Relaxed crystal structures

Ta5Mo2 (C2/m), relaxed in r2SCAN:
{"group": "C2/m", "cell": {"a": 10.327, "b": 3.24, "c": 7.311, "beta": 98.87}, "sites": [["Ta", "2a", 0, 0, 0], ["Ta", "4i", 0.1358, 0, 0.4326], ["Ta", "4i", 0.2756, 0, 0.8487], ["Mo", "4i", 0.4295, 0, 0.2822]]}

Hf5Ga2C3 (R-3m), no spin, relaxed in r2SCAN:
{"group": "R-3m", "cell": {"a": 3.287, "c": 49.628}, "sites": [["Hf", "3a", 0, 0, 0], ["Hf", "6c", 0, 0, 0.1918], ["Hf", "6c", 0, 0, 0.2818], ["Ga", "6c", 0, 0, 0.0967], ["C", "3b", 0, 0, 0.5], ["C", "6c", 0, 0, 0.3613]]}

Ta5Ga2C3 (R-3m), relaxed in PBEsol:
{"group": "R-3m", "cell": {"a": 3.085, "c": 48.588}, "sites": [["Ta", "3a", 0, 0, 0], ["Ta", "6c", 0, 0, 0.1919], ["Ta", "6c", 0, 0, 0.2808], ["Ga", "6c", 0, 0, 0.097], ["C", "3b", 0, 0, 0.5], ["C", "6c", 0, 0, 0.3602]]}

Ta4Pd (P4/nmm), relaxed in r2SCAN:
{"group": "P4/nmm", "origin": 2, "cell": {"a": 3.291, "c": 16.034}, "sites": [["Pd", "2c", 0.25, 0.25, 0.0499], ["Ta", "2c", 0.25, 0.25, 0.8631], ["Ta", "2c", 0.25, 0.25, 0.2423], ["Ta", "2c", 0.25, 0.25, 0.6564], ["Ta", "2c", 0.25, 0.25, 0.4481]]}
